Relaxed structures from a DFT study of N on Ge's site in Ge (Fd-3m)

They can include metastable forms and reference structures, such as a clean host or a free molecule. Learned potentials proposed many of the starting structures, and made any amorphous part.

A periodic cell (Ge215N, net moment 1 μB), relaxed in HSE06:
216
Lattice="-16.9712 0.0001 0 -0.0001 16.9732 0 0 0 -16.9735" pbc="T T T"
Ge -4.758 6.557 -16.458
Ge -2.314 9.002 -16.458
Ge -16.267 0.709 -16.268
Ge -10.594 0.72 -16.271
Ge -4.948 0.71 -16.268
Ge -13.438 3.538 -16.268
Ge -2.119 3.538 -16.263
Ge -7.73 3.585 -16.27
Ge -16.267 6.362 -16.263
Ge -10.604 6.367 -16.268
Ge -13.439 9.191 -16.268
Ge -7.776 9.197 -16.263
Ge -16.313 11.974 -16.271
Ge -10.605 12.02 -16.268
Ge -4.953 12.02 -16.263
Ge -13.449 14.838 -16.271
Ge -7.776 14.849 -16.268
Ge -2.124 14.848 -16.268
Ge -12.019 2.124 -14.855
Ge -6.358 2.132 -14.858
Ge -0.706 2.121 -14.851
Ge -14.85 4.949 -14.851
Ge -9.182 4.957 -14.858
Ge -3.524 5.021 -14.923
Ge -12.021 7.779 -14.854
Ge -6.293 7.791 -14.923
Ge -0.778 7.767 -14.923
Ge -3.548 10.537 -14.923
Ge -14.861 10.602 -14.858
Ge -9.193 10.609 -14.851
Ge -12.024 13.435 -14.855
Ge -6.366 13.437 -14.851
Ge -0.714 13.426 -14.858
Ge -14.852 16.264 -14.855
Ge -9.191 16.268 -14.855
Ge -3.536 16.266 -14.854
Ge -4.946 3.585 -13.486
Ge -7.73 6.369 -13.486
Ge -16.313 9.189 -13.486
Ge -2.126 11.974 -13.486
Ge -13.435 0.706 -13.44
Ge -7.774 0.712 -13.442
Ge -2.123 0.709 -13.44
Ge -16.263 3.535 -13.436
Ge -10.602 3.54 -13.442
Ge -13.438 6.366 -13.44
Ge -2.119 6.362 -13.44
Ge -10.605 9.192 -13.44
Ge -4.953 9.197 -13.44
Ge -13.441 12.018 -13.442
Ge -7.78 12.023 -13.436
Ge -16.269 14.846 -13.442
Ge -4.949 14.849 -13.44
Ge -10.608 14.852 -13.44
Ge -3.537 2.15 -12.051
Ge -14.878 7.78 -12.051
Ge -9.165 7.779 -12.051
Ge -3.535 13.409 -12.051
Ge -14.849 2.121 -12.022
Ge -9.191 2.124 -12.025
Ge -0.706 4.949 -12.023
Ge -12.019 4.954 -12.025
Ge -6.358 4.957 -12.034
Ge -3.536 7.779 -12.03
Ge -12.024 10.604 -12.025
Ge -6.366 10.609 -12.023
Ge -0.714 10.602 -12.034
Ge -14.852 13.435 -12.025
Ge -9.194 13.438 -12.022
Ge -12.022 16.266 -12.024
Ge -6.361 16.268 -12.025
Ge -0.711 16.264 -12.025
Ge -16.267 0.706 -10.608
Ge -10.606 0.708 -10.609
Ge -4.945 0.72 -10.621
Ge -13.435 3.539 -10.608
Ge -7.774 3.54 -10.614
Ge -2.123 3.538 -10.61
Ge -16.267 6.366 -10.61
Ge -10.594 6.37 -10.621
Ge -4.948 6.367 -10.611
Ge -13.449 9.189 -10.621
Ge -7.776 9.192 -10.61
Ge -2.124 9.191 -10.611
Ge -16.269 12.018 -10.614
Ge -10.608 12.02 -10.608
Ge -4.949 12.02 -10.61
Ge -2.126 14.838 -10.621
Ge -13.437 14.85 -10.609
Ge -7.776 14.852 -10.608
Ge -12.021 2.122 -9.194
Ge -6.361 2.123 -9.196
Ge -0.711 2.123 -9.192
Ge -14.852 4.954 -9.192
Ge -9.191 4.954 -9.196
Ge -3.536 4.953 -9.194
Ge -12.021 7.779 -9.194
Ge -6.362 7.779 -9.194
Ge -0.71 7.779 -9.194
Ge -14.852 10.604 -9.196
Ge -9.191 10.604 -9.192
Ge -3.536 10.605 -9.194
Ge -12.022 13.436 -9.194
Ge -6.361 13.435 -9.192
Ge -0.711 13.435 -9.196
Ge -14.851 16.266 -9.194
Ge -9.192 16.266 -9.194
Ge -3.536 16.266 -9.194
Ge -13.437 0.708 -7.778
Ge -7.776 0.706 -7.78
Ge -2.126 0.72 -7.766
Ge -16.269 3.541 -7.774
Ge -10.608 3.539 -7.78
Ge -4.949 3.538 -7.777
Ge -13.449 6.37 -7.766
Ge -7.776 6.366 -7.777
Ge -2.124 6.367 -7.777
Ge -16.267 9.192 -7.777
Ge -10.594 9.189 -7.766
Ge -4.948 9.191 -7.777
Ge -13.435 12.02 -7.78
Ge -7.774 12.018 -7.774
Ge -2.123 12.02 -7.777
Ge -4.945 14.838 -7.767
Ge -16.267 14.852 -7.78
Ge -10.606 14.85 -7.778
Ge -14.852 2.124 -6.363
Ge -9.194 2.121 -6.366
Ge -6.365 4.949 -6.365
Ge -12.024 4.954 -6.363
Ge -0.714 4.957 -6.354
Ge -3.536 7.779 -6.358
Ge -12.019 10.604 -6.363
Ge -6.358 10.602 -6.354
Ge -0.706 10.609 -6.365
Ge -14.849 13.438 -6.366
Ge -9.191 13.435 -6.363
Ge -12.022 16.266 -6.364
Ge -6.361 16.264 -6.363
Ge -0.711 16.268 -6.363
Ge -3.535 2.15 -6.337
Ge -14.878 7.778 -6.337
Ge -9.165 7.78 -6.337
Ge -3.537 13.409 -6.337
Ge -7.78 3.535 -4.951
Ge -16.263 12.023 -4.951
Ge -16.269 0.712 -4.946
Ge -10.608 0.706 -4.948
Ge -4.949 0.709 -4.948
Ge -13.441 3.541 -4.946
Ge -2.126 3.585 -4.902
Ge -16.313 6.369 -4.902
Ge -10.605 6.366 -4.948
Ge -4.953 6.362 -4.948
Ge -13.438 9.192 -4.948
Ge -7.73 9.189 -4.902
Ge -2.119 9.196 -4.948
Ge -10.602 12.018 -4.946
Ge -4.946 11.974 -4.902
Ge -7.774 14.846 -4.946
Ge -2.123 14.849 -4.948
Ge -13.435 14.852 -4.948
Ge -12.024 2.124 -3.532
Ge -6.365 2.121 -3.537
Ge -0.714 2.132 -3.53
Ge -9.193 4.949 -3.537
Ge -14.861 4.957 -3.53
Ge -3.548 5.021 -3.465
Ge -12.021 7.779 -3.534
Ge -6.293 7.767 -3.465
Ge -0.778 7.792 -3.465
Ge -3.524 10.537 -3.465
Ge -14.85 10.609 -3.537
Ge -9.182 10.602 -3.53
Ge -12.019 13.435 -3.532
Ge -6.358 13.426 -3.53
Ge -0.706 13.437 -3.537
Ge -14.852 16.268 -3.532
Ge -9.191 16.264 -3.532
Ge -3.536 16.266 -3.534
Ge -13.449 0.72 -2.117
Ge -7.776 0.709 -2.12
Ge -2.124 0.71 -2.119
Ge -10.605 3.538 -2.12
Ge -4.953 3.538 -2.125
Ge -16.313 3.585 -2.117
Ge -13.439 6.367 -2.119
Ge -7.776 6.362 -2.125
Ge -16.267 9.197 -2.124
Ge -10.604 9.191 -2.119
Ge -13.438 12.02 -2.12
Ge -7.73 11.974 -2.117
Ge -2.119 12.02 -2.124
Ge -16.267 14.849 -2.12
Ge -10.594 14.838 -2.117
Ge -4.948 14.848 -2.119
Ge -2.314 6.557 -1.93
Ge -4.758 9.002 -1.93
Ge -14.878 2.15 -0.708
Ge -9.165 2.15 -0.706
Ge -3.536 2.128 -0.707
Ge -12.021 4.953 -0.707
Ge -6.293 5.021 -0.719
Ge -0.778 5.021 -0.695
Ge -14.857 7.779 -0.707
Ge -9.186 7.779 -0.707
N -3.536 7.779 -0.707
Ge -6.293 10.537 -0.695
Ge -0.778 10.537 -0.72
Ge -12.022 10.606 -0.707
Ge -14.878 13.409 -0.706
Ge -9.165 13.409 -0.708
Ge -3.536 13.43 -0.707
Ge -12.022 16.266 -0.707
Ge -6.362 16.266 -0.707
Ge -0.71 16.266 -0.707

A periodic cell (Ge215N, charge +1), relaxed in HSE06:
216
Lattice="-16.9712 0.0001 0 -0.0001 16.9732 0 0 0 -16.9735" pbc="T T T"
Ge -1.927 9.388 -16.46
Ge -16.457 11.829 -16.46
Ge -16.266 0.707 -16.268
Ge -10.622 0.692 -16.27
Ge -4.948 0.707 -16.268
Ge -13.437 3.536 -16.268
Ge -2.119 3.537 -16.268
Ge -7.763 3.551 -16.27
Ge -16.258 6.355 -16.26
Ge -10.607 6.367 -16.268
Ge -4.897 6.418 -16.265
Ge -13.425 9.188 -16.26
Ge -7.778 9.196 -16.268
Ge -10.608 12.021 -16.268
Ge -4.96 12.028 -16.261
Ge -13.489 14.799 -16.265
Ge -7.778 14.85 -16.268
Ge -2.127 14.861 -16.261
Ge -12.022 2.119 -14.855
Ge -6.363 2.124 -14.855
Ge -0.707 2.122 -14.853
Ge -9.19 4.952 -14.855
Ge -3.528 4.959 -14.859
Ge -6.355 7.787 -14.859
Ge -0.674 7.85 -14.922
Ge -14.92 10.575 -14.922
Ge -9.193 10.608 -14.853
Ge -3.465 10.641 -14.922
Ge -12.03 13.43 -14.859
Ge -0.74 13.367 -14.922
Ge -14.857 16.258 -14.859
Ge -9.195 16.265 -14.855
Ge -14.844 4.945 -14.846
Ge -12.015 7.773 -14.845
Ge -6.37 13.443 -14.846
Ge -3.542 16.272 -14.846
Ge -2.122 6.418 -13.49
Ge -4.897 9.193 -13.49
Ge -13.488 12.024 -13.49
Ge -16.263 14.799 -13.49
Ge -13.439 0.702 -13.441
Ge -7.78 0.709 -13.439
Ge -2.12 0.707 -13.439
Ge -16.266 3.537 -13.439
Ge -10.605 3.535 -13.439
Ge -4.946 3.542 -13.441
Ge -13.432 6.362 -13.434
Ge -7.773 6.369 -13.441
Ge -16.258 9.188 -13.427
Ge -10.607 9.195 -13.439
Ge -7.778 12.021 -13.439
Ge -2.127 12.028 -13.427
Ge -10.612 14.848 -13.441
Ge -4.953 14.855 -13.434
Ge -0.705 4.983 -12.055
Ge -12.053 10.606 -12.055
Ge -6.332 10.61 -12.055
Ge -0.709 16.234 -12.055
Ge -14.853 2.119 -12.024
Ge -9.193 2.122 -12.023
Ge -3.533 2.124 -12.024
Ge -12.019 4.948 -12.02
Ge -6.363 4.952 -12.024
Ge -14.844 7.773 -12.017
Ge -9.19 7.783 -12.024
Ge -3.528 7.787 -12.031
Ge -0.707 10.608 -12.025
Ge -14.857 13.43 -12.031
Ge -9.195 13.434 -12.024
Ge -3.542 13.443 -12.017
Ge -12.023 16.265 -12.024
Ge -6.367 16.268 -12.021
Ge -16.268 0.692 -10.624
Ge -10.607 0.707 -10.609
Ge -4.948 0.709 -10.607
Ge -13.437 3.535 -10.607
Ge -7.778 3.537 -10.609
Ge -2.117 3.551 -10.624
Ge -16.266 6.367 -10.609
Ge -10.605 6.367 -10.607
Ge -4.946 6.369 -10.614
Ge -13.437 9.195 -10.609
Ge -7.763 9.198 -10.624
Ge -2.119 9.196 -10.609
Ge -16.266 12.021 -10.609
Ge -10.622 12.019 -10.624
Ge -4.948 12.021 -10.609
Ge -13.439 14.848 -10.614
Ge -7.78 14.85 -10.607
Ge -2.12 14.85 -10.609
Ge -12.022 2.122 -9.194
Ge -6.364 2.122 -9.194
Ge -0.707 2.122 -9.194
Ge -14.853 4.952 -9.191
Ge -9.193 4.951 -9.194
Ge -3.532 4.952 -9.196
Ge -12.023 7.783 -9.191
Ge -6.363 7.783 -9.196
Ge -0.707 7.781 -9.194
Ge -14.852 10.608 -9.194
Ge -9.193 10.608 -9.194
Ge -3.534 10.608 -9.194
Ge -12.023 13.434 -9.196
Ge -6.363 13.434 -9.191
Ge -0.707 13.435 -9.194
Ge -14.853 16.265 -9.196
Ge -9.193 16.266 -9.194
Ge -3.533 16.265 -9.191
Ge -13.437 0.709 -7.781
Ge -7.778 0.707 -7.779
Ge -2.118 0.692 -7.764
Ge -10.607 3.537 -7.779
Ge -4.948 3.535 -7.781
Ge -16.268 3.552 -7.764
Ge -13.439 6.369 -7.774
Ge -7.78 6.367 -7.781
Ge -2.12 6.367 -7.779
Ge -16.266 9.196 -7.779
Ge -10.622 9.198 -7.764
Ge -4.948 9.195 -7.779
Ge -13.437 12.021 -7.779
Ge -7.763 12.019 -7.764
Ge -2.12 12.021 -7.779
Ge -10.606 14.85 -7.781
Ge -4.946 14.848 -7.774
Ge -16.266 14.85 -7.779
Ge -14.853 2.124 -6.364
Ge -9.193 2.122 -6.365
Ge -3.533 2.119 -6.364
Ge -6.366 4.948 -6.367
Ge -12.023 4.952 -6.364
Ge -14.857 7.787 -6.356
Ge -9.195 7.783 -6.364
Ge -3.542 7.774 -6.371
Ge -0.707 10.608 -6.363
Ge -14.844 13.443 -6.371
Ge -9.19 13.434 -6.364
Ge -3.529 13.43 -6.356
Ge -12.019 16.268 -6.367
Ge -6.363 16.265 -6.364
Ge -0.709 4.983 -6.333
Ge -12.053 10.61 -6.333
Ge -6.332 10.606 -6.333
Ge -0.706 16.234 -6.333
Ge -4.953 6.362 -4.953
Ge -2.127 9.188 -4.96
Ge -16.259 12.028 -4.96
Ge -13.433 14.855 -4.953
Ge -16.266 0.707 -4.949
Ge -10.605 0.709 -4.949
Ge -4.946 0.702 -4.947
Ge -13.439 3.542 -4.947
Ge -7.78 3.535 -4.949
Ge -2.12 3.536 -4.949
Ge -16.263 6.418 -4.897
Ge -10.612 6.369 -4.947
Ge -13.489 9.193 -4.897
Ge -7.778 9.195 -4.949
Ge -10.607 12.021 -4.949
Ge -4.897 12.024 -4.897
Ge -7.773 14.848 -4.947
Ge -2.122 14.799 -4.897
Ge -12.023 2.124 -3.533
Ge -6.363 2.119 -3.533
Ge -0.707 2.122 -3.534
Ge -3.542 4.945 -3.542
Ge -14.857 4.959 -3.529
Ge -9.195 4.952 -3.533
Ge -12.03 7.787 -3.529
Ge -6.37 7.774 -3.542
Ge -0.74 7.85 -3.466
Ge -14.92 10.641 -3.466
Ge -9.193 10.608 -3.534
Ge -3.465 10.576 -3.466
Ge -12.015 13.443 -3.542
Ge -6.355 13.43 -3.529
Ge -0.674 13.367 -3.466
Ge -14.844 16.272 -3.542
Ge -9.19 16.265 -3.533
Ge -3.529 16.257 -3.529
Ge -13.437 0.707 -2.12
Ge -7.763 0.692 -2.118
Ge -2.119 0.707 -2.12
Ge -16.266 3.537 -2.12
Ge -4.948 3.537 -2.12
Ge -10.622 3.551 -2.118
Ge -13.488 6.418 -2.122
Ge -7.778 6.367 -2.12
Ge -2.127 6.355 -2.127
Ge -10.607 9.196 -2.12
Ge -4.96 9.188 -2.127
Ge -13.425 12.028 -2.127
Ge -7.778 12.021 -2.12
Ge -4.897 14.799 -2.122
Ge -16.259 14.862 -2.127
Ge -10.607 14.85 -2.12
Ge -16.457 9.388 -1.928
Ge -1.927 11.829 -1.927
Ge -14.852 2.122 -0.707
Ge -9.193 2.122 -0.707
Ge -3.534 2.122 -0.707
Ge -12.053 4.983 -0.705
Ge -6.332 4.983 -0.709
Ge -0.707 4.953 -0.707
Ge -14.92 7.85 -0.674
Ge -9.193 7.781 -0.707
Ge -3.465 7.85 -0.74
Ge -12.023 10.608 -0.707
Ge -6.362 10.608 -0.707
N -0.706 10.608 -0.707
Ge -14.92 13.367 -0.74
Ge -9.193 13.435 -0.707
Ge -3.465 13.367 -0.674
Ge -12.053 16.234 -0.709
Ge -6.332 16.234 -0.705
Ge -0.707 16.264 -0.707

A periodic cell (Ge215N, charge -1), relaxed in HSE06:
216
Lattice="-16.9712 0.0001 0 -0.0001 16.9732 0 0 0 -16.9735" pbc="T T T"
Ge -16.266 0.703 -16.261
Ge -10.599 0.693 -16.267
Ge -4.935 0.699 -16.258
Ge -13.426 3.515 -16.276
Ge -7.764 3.529 -16.267
Ge -2.114 3.547 -16.261
Ge -16.244 6.346 -16.286
Ge -10.585 6.356 -16.276
Ge -4.94 6.369 -16.263
Ge -13.417 9.175 -16.285
Ge -7.773 9.196 -16.261
Ge -10.618 12.016 -16.261
Ge -13.439 14.842 -16.263
Ge -7.77 14.837 -16.258
Ge -2.067 9.159 -16.219
Ge -16.229 11.969 -16.219
Ge -4.863 12.004 -16.179
Ge -2.102 14.765 -16.179
Ge -12.012 2.107 -14.852
Ge -14.832 4.936 -14.87
Ge -9.177 4.942 -14.852
Ge -12.006 7.762 -14.87
Ge -6.36 7.781 -14.851
Ge -14.851 16.263 -14.851
Ge -6.35 2.121 -14.843
Ge -0.705 2.125 -14.847
Ge -3.515 4.976 -14.839
Ge -0.571 7.802 -14.829
Ge -14.873 10.472 -14.829
Ge -9.196 10.606 -14.847
Ge -12.046 13.417 -14.839
Ge -6.348 13.427 -14.838
Ge -9.191 16.252 -14.843
Ge -3.525 16.25 -14.838
Ge -3.409 10.582 -14.722
Ge -0.681 13.311 -14.722
Ge -13.416 6.346 -13.457
Ge -2.067 6.413 -13.473
Ge -13.483 11.969 -13.473
Ge -13.441 0.703 -13.436
Ge -7.773 0.702 -13.435
Ge -2.12 0.709 -13.431
Ge -16.262 3.548 -13.44
Ge -10.595 3.524 -13.441
Ge -4.936 3.554 -13.438
Ge -7.773 6.371 -13.436
Ge -10.618 9.192 -13.44
Ge -4.951 9.197 -13.434
Ge -7.78 12.022 -13.431
Ge -10.624 14.838 -13.438
Ge -16.267 14.853 -13.434
Ge -4.951 14.853 -13.424
Ge -16.428 9.357 -13.274
Ge -2.008 11.91 -13.085
Ge -14.873 7.803 -12.16
Ge -14.855 2.125 -12.026
Ge -9.186 2.116 -12.021
Ge -3.532 2.132 -12.021
Ge -12.011 4.941 -12.037
Ge -6.317 5.001 -12.02
Ge -0.701 4.978 -12.029
Ge -9.196 7.785 -12.026
Ge -3.409 7.909 -12.05
Ge -12.048 10.603 -12.029
Ge -6.359 10.619 -12.013
Ge -14.979 13.311 -12.05
Ge -9.202 13.434 -12.021
Ge -3.554 13.456 -11.98
Ge -12.071 16.22 -12.02
Ge -6.366 16.268 -12.011
Ge -0.718 16.261 -12.013
N -1.226 11.128 -11.504
Ge -16.228 6.413 -10.663
Ge -13.483 9.159 -10.663
Ge -2.008 9.547 -10.722
Ge -16.617 11.91 -10.721
Ge -16.27 0.709 -10.61
Ge -10.636 0.692 -10.617
Ge -4.959 0.727 -10.605
Ge -13.441 3.547 -10.616
Ge -7.763 3.566 -10.617
Ge -2.112 3.553 -10.618
Ge -10.617 6.371 -10.616
Ge -4.863 6.453 -10.628
Ge -7.78 9.2 -10.61
Ge -10.624 12.014 -10.618
Ge -4.98 12.055 -10.577
Ge -13.523 14.765 -10.628
Ge -7.798 14.862 -10.605
Ge -2.153 14.882 -10.577
Ge -0.68 7.909 -9.32
Ge -14.979 10.582 -9.32
Ge -12.032 2.125 -9.202
Ge -6.369 2.143 -9.192
Ge -0.71 2.132 -9.197
Ge -14.863 4.976 -9.215
Ge -9.195 4.962 -9.202
Ge -3.522 4.978 -9.208
Ge -12.046 7.793 -9.215
Ge -6.348 7.794 -9.205
Ge -9.202 10.611 -9.197
Ge -3.554 10.652 -9.176
Ge -12.048 13.424 -9.208
Ge -6.397 13.458 -9.174
Ge -0.75 13.456 -9.176
Ge -14.863 16.25 -9.205
Ge -9.214 16.272 -9.192
Ge -3.556 16.299 -9.174
Ge -2.102 6.453 -7.867
Ge -13.523 12.004 -7.867
Ge -13.444 0.699 -7.794
Ge -7.786 0.715 -7.782
Ge -2.125 0.727 -7.77
Ge -10.607 3.537 -7.791
Ge -16.264 3.554 -7.794
Ge -4.944 3.56 -7.786
Ge -13.439 6.369 -7.79
Ge -7.77 6.374 -7.794
Ge -16.267 9.198 -7.778
Ge -10.624 9.194 -7.794
Ge -4.951 9.208 -7.779
Ge -7.798 12.027 -7.77
Ge -10.631 14.846 -7.786
Ge -16.278 14.853 -7.779
Ge -4.962 14.864 -7.767
Ge -2.153 12.055 -7.75
Ge -14.858 2.121 -6.38
Ge -9.197 2.127 -6.366
Ge -3.538 2.143 -6.36
Ge -12.022 4.952 -6.377
Ge -6.363 4.963 -6.367
Ge -0.71 5.001 -6.412
Ge -14.851 7.781 -6.369
Ge -9.191 7.789 -6.38
Ge -3.525 7.794 -6.382
Ge -12.071 10.612 -6.412
Ge -6.366 10.621 -6.364
Ge -0.718 10.619 -6.37
Ge -14.863 13.427 -6.382
Ge -9.214 13.44 -6.36
Ge -12.034 16.265 -6.367
Ge -6.374 16.276 -6.355
Ge -0.719 16.268 -6.364
Ge -3.556 13.458 -6.332
Ge -16.267 0.702 -4.956
Ge -10.61 0.704 -4.954
Ge -13.434 3.529 -4.966
Ge -7.775 3.54 -4.954
Ge -2.113 3.566 -4.966
Ge -16.266 6.371 -4.956
Ge -10.599 6.365 -4.966
Ge -4.935 6.374 -4.959
Ge -13.441 9.196 -4.956
Ge -7.773 9.197 -4.956
Ge -10.636 12.015 -4.966
Ge -13.444 14.838 -4.959
Ge -4.948 0.715 -4.943
Ge -2.12 9.2 -4.95
Ge -16.27 12.022 -4.95
Ge -4.959 12.027 -4.931
Ge -7.786 14.85 -4.943
Ge -2.125 14.861 -4.931
Ge -14.849 4.942 -3.552
Ge -12.012 7.78 -3.552
Ge -12.023 2.118 -3.54
Ge -6.363 2.127 -3.532
Ge -0.709 2.116 -3.543
Ge -9.189 4.953 -3.54
Ge -3.527 4.962 -3.534
Ge -6.35 7.789 -3.538
Ge -0.705 7.785 -3.533
Ge -14.855 10.606 -3.533
Ge -9.186 10.611 -3.543
Ge -3.532 10.611 -3.527
Ge -12.032 13.43 -3.533
Ge -6.37 13.44 -3.515
Ge -0.71 13.434 -3.527
Ge -14.859 16.252 -3.538
Ge -9.197 16.266 -3.532
Ge -3.538 16.272 -3.515
Ge -13.434 0.693 -2.129
Ge -7.775 0.704 -2.119
Ge -2.113 0.692 -2.093
Ge -16.261 3.524 -2.134
Ge -10.602 3.532 -2.127
Ge -4.939 3.537 -2.121
Ge -13.426 6.356 -2.144
Ge -7.764 6.365 -2.129
Ge -2.114 6.371 -2.111
Ge -16.262 9.192 -2.11
Ge -10.595 9.191 -2.134
Ge -4.936 9.194 -2.105
Ge -13.441 12.016 -2.111
Ge -7.763 12.015 -2.093
Ge -2.112 12.014 -2.105
Ge -16.264 14.838 -2.105
Ge -10.608 14.841 -2.121
Ge -4.944 14.846 -2.098
Ge -14.849 2.107 -0.716
Ge -9.189 2.118 -0.705
Ge -3.527 2.125 -0.696
Ge -12.015 4.945 -0.713
Ge -0.693 4.941 -0.718
Ge -6.352 4.952 -0.706
Ge -14.832 7.762 -0.723
Ge -9.177 7.78 -0.716
Ge -3.515 7.793 -0.682
Ge -12.011 10.595 -0.717
Ge -6.317 10.612 -0.658
Ge -0.701 10.603 -0.681
Ge -14.863 13.417 -0.682
Ge -9.196 13.43 -0.696
Ge -3.522 13.424 -0.681
Ge -0.71 16.22 -0.658
Ge -12.023 16.255 -0.706
Ge -6.363 16.265 -0.695
